Relaxed surfaces of HO11Mg9Zn2F (R-3m)

Miller indices refer to the conventional cell with roughly a = 3.0 Å, c = 172.6 Å. A slab's termination, or an adsorbate's site, needn't be the most stable one. Unless it was free, the lattice is the bulk crystal's, which may come from another functional.

A (0001) slab (2 F, 2 H, 18 Mg, 22 O and 4 Zn atoms), relaxed in r2SCAN+rVV10:
48
Lattice="2.9829 0 0 -1.4914 2.5832 0 0 0 69.3728" pbc="T T F"
F 0 0 7.088
Mg 0 1.722 8.044
O 1.491 0.861 9.259
Mg 0 0 10.469
O 0 1.722 11.678
Mg 1.491 0.861 12.888
O 0 0 14.097
Mg 0 1.722 15.306
O 1.491 0.861 16.516
Mg 0 0 17.725
O 0 1.722 18.935
Mg 1.491 0.861 20.144
O 0 0 21.354
Mg 0 1.722 22.564
O 1.491 0.861 23.773
Mg 0 0 24.984
O 0 1.722 26.167
Zn 1.491 0.861 27.42
O 0 0 28.658
Zn 0 1.722 29.896
O 1.491 0.861 31.15
Mg 0 0 32.34
O 0 1.722 33.408
H 0 1.722 34.367
H 1.491 0.861 35.005
O 1.491 0.861 35.964
Mg 0 0 37.033
O 0 1.722 38.223
Zn 1.491 0.861 39.476
O 0 0 40.715
Zn 0 1.722 41.953
O 1.491 0.861 43.206
Mg 0 0 44.389
O 0 1.722 45.6
Mg 1.491 0.861 46.809
O 0 0 48.019
Mg 0 1.722 49.228
O 1.491 0.861 50.438
Mg 0 0 51.647
O 0 1.722 52.857
Mg 1.491 0.861 54.066
O 0 0 55.276
Mg 0 1.722 56.485
O 1.491 0.861 57.694
Mg 0 0 58.904
O 0 1.722 60.114
Mg 1.491 0.861 61.329
F 0 0 62.285

A (0001) slab (2 F, 2 H, 18 Mg, 22 O and 4 Zn atoms), relaxed in r2SCAN+rVV10:
48
Lattice="2.9829 0 0 -1.4914 2.5832 0 0 0 71.1722" pbc="T T F"
H 0 0 7.102
O 0 0 8.056
Mg 0 1.722 9.115
O 1.491 0.861 10.307
Zn 0 0 11.561
O 0 1.722 12.798
Zn 1.491 0.861 14.036
O 0 0 15.288
Mg 0 1.722 16.471
O 1.491 0.861 17.681
Mg 0 0 18.89
O 0 1.722 20.099
Mg 1.491 0.861 21.309
O 0 0 22.518
Mg 0 1.722 23.727
O 1.491 0.861 24.936
Mg 0 0 26.146
O 0 1.722 27.355
Mg 1.491 0.861 28.564
O 0 0 29.774
Mg 0 1.722 30.983
O 1.491 0.861 32.193
Mg 0 0 33.407
F 0 1.722 34.362
F 1.491 0.861 36.81
Mg 0 0 37.765
O 0 1.722 38.979
Mg 1.491 0.861 40.189
O 0 0 41.398
Mg 0 1.722 42.608
O 1.491 0.861 43.817
Mg 0 0 45.026
O 0 1.722 46.236
Mg 1.491 0.861 47.445
O 0 0 48.654
Mg 0 1.722 49.864
O 1.491 0.861 51.073
Mg 0 0 52.282
O 0 1.722 53.491
Mg 1.491 0.861 54.701
O 0 0 55.884
Zn 0 1.722 57.136
O 1.491 0.861 58.374
Zn 0 0 59.611
O 0 1.722 60.865
Mg 1.491 0.861 62.057
O 0 0 63.116
H 0 0 64.07

A (0001) slab (4 F, 4 H, 36 Mg, 44 O and 8 Zn atoms), relaxed in r2SCAN+rVV10 with the first 50 atoms held:
96
Lattice="2.9829 0 0 -1.4914 2.5832 0 0 0 126.8516" pbc="T T F"
H 0 1.722 34.373
H 1.491 0.861 35
O 1.491 0.861 35.959
Mg 0 0 37.024
O 0 1.722 38.21
Zn 1.491 0.861 39.467
O 0 0 40.706
Zn 0 1.722 41.945
O 1.491 0.861 43.201
Mg 0 0 44.38
O 0 1.722 45.586
Mg 1.491 0.861 46.792
O 0 0 47.997
Mg 0 1.722 49.203
O 1.491 0.861 50.408
Mg 0 0 51.614
O 0 1.722 52.82
Mg 1.491 0.861 54.025
O 0 0 55.231
Mg 0 1.722 56.436
O 1.491 0.861 57.642
Mg 0 0 58.847
O 0 1.722 60.053
Mg 1.491 0.861 61.264
F 0 0 62.213
F 0 1.722 64.639
Mg 1.491 0.861 65.588
O 0 0 66.798
Mg 0 1.722 68.004
O 1.491 0.861 69.21
Mg 0 0 70.415
O 0 1.722 71.621
Mg 1.491 0.861 72.826
O 0 0 74.032
Mg 0 1.722 75.237
O 1.491 0.861 76.443
Mg 0 0 77.649
O 0 1.722 78.854
Mg 1.491 0.861 80.06
O 0 0 81.265
Mg 0 1.722 82.472
O 1.491 0.861 83.651
Zn 0 0 84.906
O 0 1.722 86.146
Zn 1.491 0.861 87.385
O 0 0 88.641
Mg 0 1.722 89.827
O 1.491 0.861 90.892
H 1.491 0.861 91.852
H 0 0 92.478
F 0 0 7.091
Mg 0 1.722 8.047
O 1.491 0.861 9.262
Mg 0 0 10.473
O 0 1.722 11.683
Mg 1.491 0.861 12.893
O 0 0 14.103
Mg 0 1.722 15.313
O 1.491 0.861 16.523
Mg 0 0 17.732
O 0 1.722 18.942
Mg 1.491 0.861 20.152
O 0 0 21.361
Mg 0 1.722 22.571
O 1.491 0.861 23.78
Mg 0 0 24.99
O 0 1.722 26.173
Zn 1.491 0.861 27.425
O 0 0 28.662
Zn 0 1.722 29.9
O 1.491 0.861 31.153
Mg 0 0 32.344
O 0 1.722 33.414
O 0 0 93.438
Mg 0 1.722 94.507
O 1.491 0.861 95.698
Zn 0 0 96.952
O 0 1.722 98.19
Zn 1.491 0.861 99.427
O 0 0 100.679
Mg 0 1.722 101.862
O 1.491 0.861 103.071
Mg 0 0 104.281
O 0 1.722 105.49
Mg 1.491 0.861 106.7
O 0 0 107.91
Mg 0 1.722 109.119
O 1.491 0.861 110.329
Mg 0 0 111.539
O 0 1.722 112.749
Mg 1.491 0.861 113.959
O 0 0 115.169
Mg 0 1.722 116.379
O 1.491 0.861 117.59
Mg 0 0 118.804
F 0 1.722 119.761
